Relaxed structures from a DFT study of these cases:
- bis(ethylcyclopentadienyl)ruthenium adsorbed on a full inhibitor layer of acetylacetone (enol) (bound by Hacac → C5H7O2* + ½ H2; 3.3 per nm²) on bare Mo(110)
- the reaction Ru(EtCp)2 → C14H17Ru* + H* (by C-H scission; Ru(EtCp)2 = bis(ethylcyclopentadienyl)ruthenium) at a full inhibitor layer of acetylacetone (enol) (bound by Hacac → C5H7O2* + ½ H2; 3.3 per nm²) on bare Mo(110)
- the reaction [C5H7O2]* + Ru(EtCp)2 → EtCp* + [C5H7O2]Ru(EtCp)* (Ru(EtCp)2 = bis(ethylcyclopentadienyl)ruthenium) at a full inhibitor layer of acetylacetone (enol) (bound by Hacac → C5H7O2* + ½ H2; 3.3 per nm²) on bare Mo(110)
- the reaction Ru(EtCp)2 → Ru(EtCp)* + EtCp* (Ru(EtCp)2 = bis(ethylcyclopentadienyl)ruthenium) at a full inhibitor layer of acetylacetone (enol) (bound by Hacac → C5H7O2* + ½ H2; 3.3 per nm²) on bare Mo(110)
- bis(ethylcyclopentadienyl)ruthenium adsorbed on a full inhibitor layer of acetylacetone (enol) (bound by Hacac → C5H7O2* + ½ H2; 3.3 per nm²), less one molecule per cell, on bare Mo(110)
- the reaction Ru(EtCp)2 → C14H17Ru* + H* (by C-H scission; Ru(EtCp)2 = bis(ethylcyclopentadienyl)ruthenium) at a full inhibitor layer of acetylacetone (enol) (bound by Hacac → C5H7O2* + ½ H2; 3.3 per nm²), less one molecule per cell, on bare Mo(110)
- the reaction [C5H7O2]* + Ru(EtCp)2 → EtCp* + [C5H7O2]Ru(EtCp)* (Ru(EtCp)2 = bis(ethylcyclopentadienyl)ruthenium) at a full inhibitor layer of acetylacetone (enol) (bound by Hacac → C5H7O2* + ½ H2; 3.3 per nm²), less one molecule per cell, on bare Mo(110)

They can include metastable forms and reference structures, such as a clean host or a free molecule. Learned potentials proposed many of the starting structures, and made any amorphous part.

A slab (C39H53Mo88O10Ru), relaxed in r2SCAN+rVV10 with the first 44 atoms held:
191
Lattice="12.9631 0 0 -6.1003 11.8623 0 0 0 32.5" pbc="T T F"
Mo 6.482 0 6
Mo 9.15 0.539 6
Mo 11.819 1.078 6
Mo 1.525 1.618 6
Mo 4.194 2.157 6
Mo 6.863 2.696 6
Mo 9.532 3.235 6
Mo -0.762 3.774 6
Mo 1.906 4.314 6
Mo 4.575 4.853 6
Mo 7.244 5.392 6
Mo -3.05 5.931 6
Mo -0.381 6.47 6
Mo 2.288 7.01 6
Mo 4.957 7.549 6
Mo 7.625 8.088 6
Mo -2.669 8.627 6
Mo 0 9.166 6
Mo 2.669 9.706 6
Mo 5.338 10.245 6
Mo -4.957 10.784 6
Mo -2.288 11.323 6
Mo 0 0 8.223
Mo 2.669 0.539 8.223
Mo 5.338 1.078 8.223
Mo 8.007 1.618 8.223
Mo 10.676 2.157 8.223
Mo 0.381 2.696 8.223
Mo 3.05 3.235 8.223
Mo 5.719 3.774 8.223
Mo 8.388 4.314 8.223
Mo -1.906 4.853 8.223
Mo 0.763 5.392 8.223
Mo 3.431 5.931 8.223
Mo 6.1 6.47 8.223
Mo 8.769 7.01 8.223
Mo -1.525 7.549 8.223
Mo 1.144 8.088 8.223
Mo 3.813 8.627 8.223
Mo 6.482 9.166 8.223
Mo -3.813 9.706 8.223
Mo -1.144 10.245 8.223
Mo 1.525 10.784 8.223
Mo 4.194 11.323 8.223
Mo 9.147 0.518 10.415
Mo 11.808 1.067 10.424
Mo 6.868 2.677 10.414
Mo 9.524 3.274 10.443
Mo -0.751 3.768 10.433
Mo 1.896 4.33 10.376
Mo 7.257 5.389 10.443
Mo 7.653 8.073 10.392
Mo -2.69 8.657 10.407
Mo 1.542 1.599 10.466
Mo 4.208 2.144 10.5
Mo 4.586 4.854 10.506
Mo -3.03 5.95 10.476
Mo -0.381 6.49 10.482
Mo 2.284 7.031 10.514
Mo 4.962 7.543 10.455
Mo -0.01 9.178 10.496
Mo 2.672 9.697 10.519
Mo 5.356 10.232 10.457
Mo -4.958 10.796 10.507
Mo -2.293 11.318 10.453
Mo 0.389 11.85 10.471
Mo 12.882 0.096 12.614
Mo 5.25 1.112 12.603
Mo 8.045 1.633 12.622
Mo 10.687 2.137 12.562
Mo 0.396 2.789 12.569
Mo 2.906 3.242 12.639
Mo 8.381 4.301 12.617
Mo 0.77 5.43 12.646
Mo 3.521 5.83 12.614
Mo 6.167 6.531 12.648
Mo 8.826 6.942 12.609
Mo -1.584 7.695 12.632
Mo 6.478 9.053 12.588
Mo 1.492 10.842 12.632
Mo 5.909 3.765 12.731
Mo 1.147 8.05 12.734
Mo 3.822 8.669 12.671
Mo -3.831 9.771 12.661
Mo -1.158 10.285 12.655
Mo 4.177 11.316 12.668
Mo 2.583 0.568 12.771
Mo -1.685 4.846 12.764
O 8.769 0.054 14.146
O 9.694 5.463 14.093
O 5.213 2.434 14.241
O -1.389 3.182 14.158
O 4.854 6.392 14.237
O 5.638 11.229 14.22
O 1.231 0.324 14.337
O 0.838 6.522 14.339
O 0.297 10.128 14.314
O 2.562 8.51 14.408
C 7.568 9.785 14.42
C 9.288 2.404 14.547
C 3.783 4.304 14.498
C 5.125 5.01 14.511
C 3.902 2.84 14.59
C -0.448 5.933 14.601
C -2.888 6.766 14.56
C 6.057 9.947 14.554
C 8.351 1.285 14.709
C 10.73 2.181 14.691
C -1.45 7.027 14.683
C -4.489 10.918 14.746
H 8.87 3.34 14.944
H 7.853 8.929 15.02
H 3.04 4.726 15.186
H 8.169 7.083 15.54
H -1.221 7.76 15.463
H 6.544 0.616 15.633
C 0.246 9.843 15.588
H 3.625 1.084 15.718
H 0.397 4.283 15.748
C 9.24 7.161 15.744
C 2.295 8.432 15.681
H -1.853 9.894 15.654
H -0.624 1.259 15.759
C 3.421 2.147 15.824
C 5.888 4.896 15.814
H 6.794 5.504 15.787
C 7.455 1.151 15.89
C 11.288 1.515 15.903
C -0.33 5.092 15.858
C 5.487 9.5 15.87
H 4.408 9.66 15.887
H 2.349 2.277 15.975
H 6.172 3.861 16
H 3.98 7.168 16.031
H -3.485 8.18 16.043
H 5.693 8.443 16.041
H 10.733 0.607 16.133
H -1.294 4.65 16.111
C 1.22 9.112 16.249
C -4.123 10.937 16.217
H 7.177 2.138 16.256
C -1.013 10.25 16.26
H -1.099 11.341 16.282
C 3.074 7.486 16.534
H -3.275 11.563 16.463
H 9.471 6.502 16.591
H -3.941 9.939 16.61
H 7.97 0.62 16.701
H 3.962 2.515 16.707
H 5.266 5.239 16.653
H -0.018 5.748 16.682
H 2.456 6.597 16.705
H 5.924 10.085 16.689
H 11.196 2.202 16.755
H -4.991 11.346 16.75
H 8.585 4.385 16.853
H 1.056 8.945 17.306
H -1.094 9.864 17.275
H 3.305 7.925 17.506
H 7.428 7.773 17.697
C 8.684 4.173 17.906
H -2.107 4.556 18.299
H 6.604 3.593 18.509
H 5.119 6.602 18.64
C 9.886 4.263 18.671
C 7.72 7.589 18.721
H -3.051 8.065 18.734
C 7.636 3.754 18.784
H 4.87 9.029 19.219
C -3.934 7.748 19.271
Ru 8.42 5.664 19.475
C 5.363 6.956 19.646
C 6.84 7.146 19.759
H 3.524 8.097 19.892
C 4.604 8.252 19.94
C 9.578 3.897 20.017
C 8.183 3.579 20.096
H 5.044 6.173 20.34
C 8.966 7.41 20.657
H 10.28 3.869 20.836
H 4.848 8.626 20.936
C 7.618 7.044 20.957
H 7.383 1.978 21.228
H 6.402 3.428 21.229
C 7.435 3.073 21.289
H -3.173 7.431 21.354
H 7.237 6.746 21.923
C 8.049 3.472 22.624
H 9.042 3.036 22.75
H 8.15 4.556 22.692
H 7.431 3.128 23.455

A slab (C39H53Mo88O10Ru), relaxed in r2SCAN+rVV10 with the first 44 atoms held:
191
Lattice="12.9631 0 0 -6.1003 11.8623 0 0 0 32.5" pbc="T T F"
Mo 6.482 0 6
Mo 9.15 0.539 6
Mo 11.819 1.078 6
Mo 1.525 1.618 6
Mo 4.194 2.157 6
Mo 6.863 2.696 6
Mo 9.532 3.235 6
Mo -0.762 3.774 6
Mo 1.906 4.314 6
Mo 4.575 4.853 6
Mo 7.244 5.392 6
Mo -3.05 5.931 6
Mo -0.381 6.47 6
Mo 2.288 7.01 6
Mo 4.957 7.549 6
Mo 7.625 8.088 6
Mo -2.669 8.627 6
Mo 0 9.166 6
Mo 2.669 9.706 6
Mo 5.338 10.245 6
Mo -4.957 10.784 6
Mo -2.288 11.323 6
Mo 0 0 8.223
Mo 2.669 0.539 8.223
Mo 5.338 1.078 8.223
Mo 8.007 1.618 8.223
Mo 10.676 2.157 8.223
Mo 0.381 2.696 8.223
Mo 3.05 3.235 8.223
Mo 5.719 3.774 8.223
Mo 8.388 4.314 8.223
Mo -1.906 4.853 8.223
Mo 0.763 5.392 8.223
Mo 3.431 5.931 8.223
Mo 6.1 6.47 8.223
Mo 8.769 7.01 8.223
Mo -1.525 7.549 8.223
Mo 1.144 8.088 8.223
Mo 3.813 8.627 8.223
Mo 6.482 9.166 8.223
Mo -3.813 9.706 8.223
Mo -1.144 10.245 8.223
Mo 1.525 10.784 8.223
Mo 4.194 11.323 8.223
Mo 9.147 0.518 10.415
Mo 11.808 1.067 10.424
Mo 6.868 2.678 10.415
Mo 9.524 3.274 10.443
Mo -0.751 3.768 10.434
Mo 1.896 4.33 10.375
Mo 7.258 5.389 10.442
Mo 7.653 8.073 10.392
Mo -2.69 8.658 10.408
Mo 1.542 1.599 10.466
Mo 4.208 2.143 10.502
Mo 4.586 4.854 10.505
Mo -3.03 5.95 10.476
Mo -0.381 6.489 10.482
Mo 2.283 7.031 10.512
Mo 4.963 7.544 10.455
Mo -0.009 9.177 10.494
Mo 2.672 9.698 10.519
Mo 5.356 10.233 10.457
Mo -4.957 10.796 10.507
Mo -2.293 11.318 10.452
Mo 0.389 11.85 10.472
Mo 12.879 0.096 12.613
Mo 5.25 1.113 12.608
Mo 8.044 1.633 12.622
Mo 10.687 2.137 12.562
Mo 0.398 2.789 12.569
Mo 2.907 3.243 12.641
Mo 8.382 4.302 12.617
Mo 0.771 5.429 12.645
Mo 3.52 5.832 12.612
Mo 6.167 6.53 12.649
Mo 8.826 6.942 12.609
Mo -1.584 7.693 12.63
Mo 6.478 9.055 12.588
Mo 1.49 10.842 12.633
Mo 5.91 3.768 12.729
Mo 1.147 8.05 12.732
Mo 3.822 8.669 12.67
Mo -3.832 9.773 12.659
Mo -1.157 10.283 12.652
Mo 4.176 11.316 12.669
Mo 2.583 0.564 12.777
Mo -1.684 4.845 12.765
O 8.768 0.055 14.146
O 9.694 5.466 14.094
O 5.22 2.448 14.243
O -1.39 3.183 14.159
O 4.851 6.401 14.236
O 5.637 11.229 14.221
O 1.225 0.334 14.338
O 0.839 6.521 14.337
O 0.293 10.135 14.316
O 2.559 8.515 14.406
C 7.571 9.791 14.418
C 9.285 2.405 14.546
C 3.783 4.312 14.496
C 5.124 5.02 14.51
C 3.907 2.849 14.59
C -0.447 5.934 14.6
C -2.886 6.769 14.558
C 6.061 9.948 14.555
C 8.349 1.286 14.709
C 10.728 2.182 14.692
C -1.448 7.029 14.682
C -4.488 10.928 14.744
H 8.867 3.341 14.943
H 7.861 8.937 15.02
H 3.039 4.734 15.184
H 8.171 7.09 15.537
H -1.219 7.763 15.461
H 6.542 0.616 15.631
C 0.243 9.848 15.589
H 3.643 1.094 15.725
H 0.397 4.284 15.748
C 9.243 7.166 15.742
C 2.291 8.437 15.68
H -1.856 9.902 15.652
H -0.628 1.259 15.761
C 3.43 2.155 15.826
C 5.888 4.904 15.812
H 6.79 5.517 15.788
C 7.452 1.153 15.889
C 11.285 1.515 15.903
C -0.329 5.093 15.857
C 5.493 9.499 15.871
H 4.413 9.656 15.888
H 2.357 2.277 15.976
H 6.178 3.871 15.995
H 3.982 7.179 16.033
H -3.481 8.185 16.04
H 5.702 8.443 16.043
H 10.729 0.607 16.132
H -1.294 4.652 16.111
C 1.216 9.114 16.248
C -4.121 10.947 16.214
H 7.172 2.14 16.253
C -1.016 10.252 16.262
H -1.099 11.343 16.291
C 3.07 7.489 16.532
H -3.279 11.581 16.46
H 9.472 6.508 16.589
H -3.93 9.95 16.604
H 7.969 0.623 16.701
H 3.967 2.532 16.709
H 5.262 5.242 16.652
H -0.017 5.749 16.681
H 2.455 6.595 16.691
H 5.928 10.087 16.69
H -4.992 11.347 16.749
H 11.192 2.201 16.757
H 8.579 4.396 16.853
H 1.052 8.945 17.305
H -1.099 9.86 17.275
H 3.292 7.923 17.508
H 7.446 7.801 17.688
C 8.677 4.189 17.908
H -2.111 4.558 18.298
H 6.594 3.624 18.514
H 5.13 6.641 18.634
C 9.88 4.274 18.671
C 7.736 7.616 18.711
H -3.033 8.079 18.724
C 7.627 3.782 18.787
H 4.893 9.073 19.189
C -3.916 7.768 19.26
Ru 8.423 5.688 19.471
C 5.375 7.002 19.638
C 6.854 7.182 19.751
H 3.543 8.158 19.875
C 4.624 8.306 19.919
C 9.571 3.916 20.019
C 8.173 3.609 20.1
H 5.05 6.228 20.339
C 8.981 7.434 20.648
H 10.273 3.885 20.838
C 7.63 7.078 20.949
H 4.872 8.69 20.91
H 7.358 2.019 21.24
H 6.394 3.48 21.238
C 7.423 3.113 21.296
H -3.159 7.454 21.345
H 7.248 6.787 21.916
C 8.044 3.511 22.629
H 8.158 4.594 22.692
H 9.031 3.064 22.754
H 7.424 3.178 23.462

A slab (C39H53Mo88O10Ru), relaxed in r2SCAN+rVV10 with the first 44 atoms held:
191
Lattice="12.9631 0 0 -6.1003 11.8623 0 0 0 32.5" pbc="T T F"
Mo 6.482 0 6
Mo 9.15 0.539 6
Mo 11.819 1.078 6
Mo 1.525 1.618 6
Mo 4.194 2.157 6
Mo 6.863 2.696 6
Mo 9.532 3.235 6
Mo -0.762 3.774 6
Mo 1.906 4.314 6
Mo 4.575 4.853 6
Mo 7.244 5.392 6
Mo -3.05 5.931 6
Mo -0.381 6.47 6
Mo 2.288 7.01 6
Mo 4.957 7.549 6
Mo 7.625 8.088 6
Mo -2.669 8.627 6
Mo 0 9.166 6
Mo 2.669 9.706 6
Mo 5.338 10.245 6
Mo -4.957 10.784 6
Mo -2.288 11.323 6
Mo 0 0 8.223
Mo 2.669 0.539 8.223
Mo 5.338 1.078 8.223
Mo 8.007 1.618 8.223
Mo 10.676 2.157 8.223
Mo 0.381 2.696 8.223
Mo 3.05 3.235 8.223
Mo 5.719 3.774 8.223
Mo 8.388 4.314 8.223
Mo -1.906 4.853 8.223
Mo 0.763 5.392 8.223
Mo 3.431 5.931 8.223
Mo 6.1 6.47 8.223
Mo 8.769 7.01 8.223
Mo -1.525 7.549 8.223
Mo 1.144 8.088 8.223
Mo 3.813 8.627 8.223
Mo 6.482 9.166 8.223
Mo -3.813 9.706 8.223
Mo -1.144 10.245 8.223
Mo 1.525 10.784 8.223
Mo 4.194 11.323 8.223
Mo 9.141 0.527 10.449
Mo 6.848 2.678 10.362
Mo 9.543 3.267 10.437
Mo 1.907 4.307 10.418
Mo 7.264 5.416 10.437
Mo 7.666 8.075 10.394
Mo -2.676 8.629 10.414
Mo -2.312 11.3 10.434
Mo 0.348 11.84 10.436
Mo 11.797 1.076 10.46
Mo 1.543 1.607 10.47
Mo 4.2 2.15 10.48
Mo -0.762 3.769 10.479
Mo 4.553 4.847 10.511
Mo -3.015 5.927 10.458
Mo -0.375 6.443 10.455
Mo 2.277 7.003 10.513
Mo 4.948 7.543 10.462
Mo 0.014 9.188 10.485
Mo 2.675 9.712 10.518
Mo 5.355 10.245 10.464
Mo -4.964 10.789 10.48
Mo 7.991 1.586 12.464
Mo 8.297 4.318 12.516
Mo -1.514 7.602 12.528
Mo 5.235 1.058 12.568
Mo 0.377 2.757 12.586
Mo 5.884 3.76 12.636
Mo 6.131 6.555 12.625
Mo 1.158 8.038 12.616
Mo 3.803 8.628 12.637
Mo 6.47 9.059 12.584
Mo -1.121 10.278 12.638
Mo 0.003 0.062 12.668
Mo 2.622 0.559 12.662
Mo 10.589 2.161 12.726
Mo 0.767 5.362 12.685
Mo 3.516 5.841 12.679
Mo 8.867 7.044 12.719
Mo -3.832 9.72 12.668
Mo 4.161 11.311 12.708
Mo 2.946 3.243 12.761
Mo 1.56 10.846 12.785
Mo -1.962 4.804 12.934
H -0.723 1.568 13.569
O -0.03 6.871 14.009
O 9.255 5.334 14.126
O 5.534 2.316 14.185
O 5.708 11.128 14.202
O 1.404 0.124 14.319
O 5.016 6.228 14.304
O 0.288 9.928 14.323
O 2.541 8.229 14.363
O 2.788 11.346 14.442
C 8.882 1.944 14.543
C 5.378 4.862 14.518
C -1.287 6.214 14.55
C -2.437 7.226 14.521
C 7.569 9.632 14.483
C 8.166 0.666 14.634
C 4.243 2.658 14.609
O 10.844 3.272 14.584
C 1.136 3.579 14.574
C 4.088 4.115 14.578
C 6.105 9.855 14.602
H 2.197 3.31 14.672
H 1.179 4.686 14.745
C -4.365 10.682 14.717
C 9.222 6.617 14.767
C 10.295 2.057 14.863
H 8.276 2.794 14.872
H 7.827 8.741 15.043
H -2.289 8.129 15.116
H 3.404 4.56 15.301
H 6.238 0.152 15.518
H 4.072 0.767 15.522
H 7.273 4.859 15.585
C 2.301 8.18 15.643
C 0.233 9.561 15.577
H -1.752 10.251 15.592
C 7.193 0.587 15.791
C 3.854 1.803 15.782
H 0.797 1.869 15.817
H -0.522 3.015 15.808
C 6.222 4.657 15.757
H 4.352 9.559 15.79
H 11.874 0.965 15.881
C 0.555 2.934 15.859
C 5.431 9.413 15.864
C 10.837 1.258 16.011
C -0.994 5.842 15.978
H 4.029 6.972 16.002
H 10.245 0.354 16.137
H 2.806 1.87 16.059
H 6.14 3.62 16.081
H -0.017 5.387 16.085
C 8.601 6.727 16.13
H 7.519 6.835 16.116
H 5.641 8.363 16.061
H 6.995 1.579 16.188
C 1.216 8.827 16.216
C -3.992 10.703 16.18
H -1.744 5.133 16.329
C -1.004 9.929 16.314
H -3.2 11.408 16.407
C 3.108 7.259 16.495
H -3.713 9.718 16.55
H 5.862 5.298 16.573
H -1.014 6.728 16.626
H 9.023 7.599 16.63
H 1.552 11.841 16.578
H 4.458 2.067 16.661
H 8.853 5.854 16.743
H 2.515 6.352 16.669
H 5.791 10.01 16.712
H -4.884 11.026 16.731
H 10.751 1.86 16.925
H -1.397 9.097 16.901
H -0.813 10.755 17.008
C 0.955 3.55 17.19
H 3.174 3.924 17.178
H 1.046 8.628 17.268
H 3.31 7.698 17.473
C 2.219 4.04 17.664
H 12.638 0.034 17.976
H -1.068 3.714 18.117
C -0.011 3.924 18.183
H 2.488 0.053 18.362
C 2.017 4.745 18.893
H 4.316 11.778 19.001
C 6.479 11.791 19.063
C 2.135 0.597 19.222
Ru 1.458 2.673 19.183
C 0.628 4.674 19.214
H 6.575 10.717 19.271
H 11.12 1.492 19.386
C 11.22 0.416 19.544
H 2.783 5.237 19.472
C 0.778 0.648 19.677
H 4.012 1.522 20.022
C 2.946 1.372 20.104
H 0.15 5.104 20.082
H 11.079 0.217 20.608
C 0.763 1.464 20.854
C 2.094 1.914 21.114
H -0.109 1.709 21.44
H 2.4 2.55 21.93

A slab (C39H53Mo88O10Ru), relaxed in r2SCAN+rVV10 with the first 44 atoms held:
191
Lattice="12.9631 0 0 -6.1003 11.8623 0 0 0 32.5" pbc="T T F"
Mo 6.482 0 6
Mo 9.15 0.539 6
Mo 11.819 1.078 6
Mo 1.525 1.618 6
Mo 4.194 2.157 6
Mo 6.863 2.696 6
Mo 9.532 3.235 6
Mo -0.762 3.774 6
Mo 1.906 4.314 6
Mo 4.575 4.853 6
Mo 7.244 5.392 6
Mo -3.05 5.931 6
Mo -0.381 6.47 6
Mo 2.288 7.01 6
Mo 4.957 7.549 6
Mo 7.625 8.088 6
Mo -2.669 8.627 6
Mo 0 9.166 6
Mo 2.669 9.706 6
Mo 5.338 10.245 6
Mo -4.957 10.784 6
Mo -2.288 11.323 6
Mo 0 0 8.223
Mo 2.669 0.539 8.223
Mo 5.338 1.078 8.223
Mo 8.007 1.618 8.223
Mo 10.676 2.157 8.223
Mo 0.381 2.696 8.223
Mo 3.05 3.235 8.223
Mo 5.719 3.774 8.223
Mo 8.388 4.314 8.223
Mo -1.906 4.853 8.223
Mo 0.763 5.392 8.223
Mo 3.431 5.931 8.223
Mo 6.1 6.47 8.223
Mo 8.769 7.01 8.223
Mo -1.525 7.549 8.223
Mo 1.144 8.088 8.223
Mo 3.813 8.627 8.223
Mo 6.482 9.166 8.223
Mo -3.813 9.706 8.223
Mo -1.144 10.245 8.223
Mo 1.525 10.784 8.223
Mo 4.194 11.323 8.223
Mo 6.849 2.676 10.361
Mo 9.543 3.266 10.437
Mo 1.906 4.307 10.419
Mo 7.261 5.416 10.439
Mo 7.665 8.076 10.393
Mo -2.677 8.63 10.413
Mo -2.312 11.299 10.433
Mo 0.349 11.839 10.434
Mo 9.141 0.526 10.45
Mo 11.797 1.075 10.461
Mo 1.544 1.607 10.47
Mo 4.2 2.15 10.478
Mo -0.762 3.769 10.479
Mo 4.553 4.847 10.513
Mo -3.017 5.926 10.457
Mo -0.376 6.444 10.453
Mo 2.277 7.002 10.513
Mo 4.947 7.543 10.464
Mo 0.014 9.188 10.485
Mo 2.675 9.711 10.518
Mo 5.356 10.245 10.466
Mo -4.965 10.789 10.482
Mo 7.995 1.583 12.466
Mo 8.293 4.318 12.516
Mo -1.516 7.602 12.523
Mo 5.24 1.051 12.56
Mo 0.376 2.758 12.584
Mo 5.886 3.752 12.64
Mo 6.129 6.559 12.627
Mo 1.155 8.038 12.616
Mo 3.801 8.626 12.638
Mo 6.47 9.056 12.59
Mo -1.118 10.276 12.637
Mo 0.006 0.063 12.672
Mo 2.622 0.56 12.662
Mo 10.588 2.16 12.732
Mo 0.767 5.36 12.685
Mo 3.517 5.839 12.681
Mo 8.863 7.046 12.714
Mo -3.831 9.722 12.67
Mo 4.164 11.306 12.708
Mo 2.951 3.246 12.761
Mo 1.563 10.845 12.79
Mo -1.964 4.806 12.927
H -0.722 1.571 13.573
O -0.035 6.875 14.007
O 9.253 5.333 14.12
O 5.546 2.296 14.181
O 5.711 11.126 14.204
O 1.407 0.125 14.325
O 5.017 6.195 14.304
O 0.298 9.912 14.324
O 2.547 8.198 14.366
O 2.798 11.33 14.445
C 8.889 1.928 14.545
C 5.374 4.829 14.528
C -1.298 6.223 14.537
C -2.45 7.234 14.513
C 7.574 9.634 14.488
C 8.174 0.648 14.636
C 4.25 2.624 14.601
O 10.835 3.274 14.589
C 1.129 3.599 14.565
C 4.089 4.078 14.602
C 6.11 9.855 14.607
H 2.187 3.314 14.664
H 1.193 4.706 14.733
C -4.36 10.685 14.725
C 9.213 6.616 14.761
C 10.299 2.054 14.872
H 8.277 2.778 14.868
H 7.833 8.742 15.046
H -2.306 8.136 15.111
H 3.411 4.507 15.341
H 4.05 0.694 15.412
H 6.245 0.14 15.521
H 7.275 4.829 15.59
C 2.299 8.141 15.644
C 0.241 9.54 15.577
H -1.744 10.238 15.596
C 3.845 1.718 15.727
C 7.203 0.568 15.795
H 0.767 1.898 15.805
H -0.533 3.066 15.815
C 6.223 4.63 15.765
H 4.353 9.549 15.789
H 11.884 0.97 15.896
C 0.543 2.966 15.853
C 5.433 9.411 15.867
C 10.847 1.264 16.025
H 2.795 1.781 15.997
C -1.015 5.846 15.964
H 4.031 6.941 16.017
H 6.139 3.594 16.094
H -0.043 5.381 16.071
C 8.587 6.722 16.121
H 7.504 6.818 16.1
H 5.649 8.363 16.068
H 10.254 0.362 16.16
H 7.011 1.56 16.198
C 1.218 8.797 16.215
C -3.987 10.697 16.191
H -1.776 5.144 16.305
C -0.995 9.913 16.315
H -3.197 11.397 16.435
C 3.093 7.204 16.493
H 4.451 1.922 16.62
H 5.866 5.275 16.58
H 2.511 6.283 16.629
H -1.029 6.73 16.615
H 8.996 7.601 16.621
H -3.712 9.707 16.55
H 1.559 11.815 16.577
H 8.845 5.854 16.736
H 5.785 10.013 16.716
H -4.88 11.013 16.741
H 10.768 1.877 16.933
H -1.39 9.083 16.903
H -0.799 10.739 17.008
C 0.979 3.551 17.185
H 3.228 3.585 17.245
H 1.042 8.595 17.265
H 3.265 7.621 17.487
C 2.288 3.821 17.712
H -1.025 4.002 18.069
C 0.049 4.047 18.165
H -6.019 11.849 18.248
H 2.769 0.069 18.633
C 2.16 4.487 18.969
C 0.601 0.438 19.08
Ru 1.233 2.519 19.121
C 0.768 4.634 19.249
C 2.015 0.486 19.283
H 10.955 1.107 19.399
H 2.975 4.823 19.591
H 0.34 5.098 20.124
C -0.043 1.098 20.175
C 11.44 1.196 20.375
C 2.255 1.177 20.508
H -1.677 3.349 20.494
H 3.221 1.38 20.945
H 11.109 0.328 20.959
C 0.99 1.554 21.056
C 10.982 2.472 21.068
H 9.896 2.488 21.176
H 0.842 2.097 21.978
H 11.414 2.561 22.066
